Relaxed structures: LaAg2Sn2

The amount of In in LaAg2Sn2 was varied, by putting it in place of one Sn atom (4-fold site) in cells of 20 and 10 atoms. In each cell the atoms and the lattice relaxed.

LaAg2Sn2 (P4/nmm), relaxed in PBEsol (VASP):
{"group": "P4/nmm", "origin": 2, "cell": {"a": 4.577, "c": 11.385}, "sites": [["Ag", "2a", 0.25, 0.75, 0], ["Ag", "2c", 0.25, 0.25, 0.362], ["La", "2c", 0.25, 0.25, 0.7579], ["Sn", "2b", 0.25, 0.75, 0.5], ["Sn", "2c", 0.25, 0.25, 0.132]]}

LaAg2Sn2 (P4/nmm), relaxed in BEEF-vdW (VASP):
{"group": "P4/nmm", "origin": 2, "cell": {"a": 4.658, "c": 11.908}, "sites": [["Ag", "2a", 0.25, 0.75, 0], ["Ag", "2c", 0.25, 0.25, 0.3587], ["La", "2c", 0.25, 0.25, 0.7649], ["Sn", "2b", 0.25, 0.75, 0.5], ["Sn", "2c", 0.25, 0.25, 0.1336]]}

LaAg2Sn2 (P4/nmm), relaxed in vdW-DF-cx (SIESTA):
{"group": "P4/nmm", "origin": 2, "cell": {"a": 4.588, "c": 11.588}, "sites": [["Ag", "2a", 0.25, 0.75, 0], ["Ag", "2c", 0.25, 0.25, 0.3595], ["La", "2c", 0.25, 0.25, 0.7609], ["Sn", "2b", 0.25, 0.75, 0.5], ["Sn", "2c", 0.25, 0.25, 0.1322]]}

In substituting for Sn (4-fold site) in LaAg2Sn2 (P4/nmm), 12.5% In, relaxed in r2SCAN (VASP):
{"group": "I-42m", "cell": {"a": 6.509, "c": 23.258}, "sites": [["Ag", "4d", 0, 0.5, 0.25], ["Ag", "4e", 0, 0, 0.2501], ["Ag", "8i", 0.2485, 0.2485, 0.9309], ["In", "2a", 0, 0, 0], ["La", "8i", 0.2488, 0.2488, 0.6296], ["Sn", "2b", 0, 0, 0.5], ["Sn", "4c", 0, 0.5, 0], ["Sn", "8i", 0.2494, 0.2494, 0.8169]]}

In substituting for Sn (4-fold site) in LaAg2Sn2 (P4/nmm), 12.5% In, relaxed in PBEsol (VASP):
{"group": "I-42m", "cell": {"a": 6.435, "c": 22.972}, "sites": [["Ag", "4d", 0, 0.5, 0.25], ["Ag", "4e", 0, 0, 0.2501], ["Ag", "8i", 0.2488, 0.2488, 0.9307], ["In", "2a", 0, 0, 0], ["La", "8i", 0.2492, 0.2492, 0.6295], ["Sn", "2b", 0, 0, 0.5], ["Sn", "4c", 0, 0.5, 0], ["Sn", "8i", 0.2496, 0.2496, 0.8166]]}

In substituting for Sn (4-fold site) in LaAg2Sn2 (P4/nmm), 12.5% In, relaxed in BEEF-vdW (VASP):
{"group": "I-42m", "cell": {"a": 6.557, "c": 23.946}, "sites": [["Ag", "4d", 0, 0.5, 0.25], ["Ag", "4e", 0, 0, 0.2501], ["Ag", "8i", 0.2487, 0.2487, 0.9295], ["In", "2a", 0, 0, 0], ["La", "8i", 0.2487, 0.2487, 0.6306], ["Sn", "2b", 0, 0, 0.5], ["Sn", "4c", 0, 0.5, 0], ["Sn", "8i", 0.2494, 0.2494, 0.8176]]}

In substituting for Sn (4-fold site) in LaAg2Sn2 (P4/nmm), 12.5% In, relaxed in vdW-DF-cx (SIESTA):
{"group": "I-42m", "cell": {"a": 6.445, "c": 23.41}, "sites": [["Ag", "4d", 0, 0.5, 0.25], ["Ag", "4e", 0, 0, 0.2502], ["Ag", "8i", 0.2483, 0.2483, 0.9296], ["In", "2a", 0, 0, 0], ["La", "8i", 0.2489, 0.2489, 0.6301], ["Sn", "2b", 0, 0, 0.5], ["Sn", "4c", 0, 0.5, 0], ["Sn", "8i", 0.2494, 0.2494, 0.817]]}

In substituting for Sn (4-fold site) in LaAg2Sn2 (P4/nmm), 25% In, relaxed in r2SCAN (VASP):
10
Lattice="4.58 0 0 0 4.58 0 0 0 11.6888" pbc="T T T"
Ag 0 0 0
Ag 2.29 2.29 0
Sn 0 2.29 1.576
La 2.29 0 2.821
Ag 0 2.29 4.231
In 0 0 5.844
Sn 2.29 2.29 5.844
Ag 2.29 0 7.458
La 0 2.29 8.868
Sn 2.29 0 10.113

In substituting for Sn (4-fold site) in LaAg2Sn2 (P4/nmm), 25% In, relaxed in PBEsol (VASP):
10
Lattice="4.5308 0 0 0 4.5308 0 0 0 11.5311" pbc="T T T"
Ag 0 0 0
Ag 2.265 2.265 0
Sn 0 2.265 1.546
La 2.265 0 2.789
Ag 0 2.265 4.17
In 0 0 5.766
Sn 2.265 2.265 5.766
Ag 2.265 0 7.361
La 0 2.265 8.742
Sn 2.265 0 9.985

In substituting for Sn (4-fold site) in LaAg2Sn2 (P4/nmm), 25% In, relaxed in BEEF-vdW (VASP):
10
Lattice="4.6268 0 0 0 4.6268 0 0 0 11.9731" pbc="T T T"
Ag 0 0 0
Ag 2.313 2.313 0
Sn 0 2.313 1.627
La 2.313 0 2.884
Ag 0 2.313 4.31
In 0 0 5.987
Sn 2.313 2.313 5.987
Ag 2.313 0 7.663
La 0 2.313 9.089
Sn 2.313 0 10.346

In substituting for Sn (4-fold site) in LaAg2Sn2 (P4/nmm), 25% In, relaxed in vdW-DF-cx (SIESTA):
10
Lattice="4.5467 0 0 0 4.5467 0 0 0 11.7024" pbc="T T T"
Ag 0 0 0
Ag 2.273 2.273 0
Sn 0 2.273 1.574
La 2.273 0 2.814
Ag 0 2.273 4.214
In 0 0 5.851
Sn 2.273 2.273 5.851
Ag 2.273 0 7.488
La 0 2.273 8.888
Sn 2.273 0 10.128
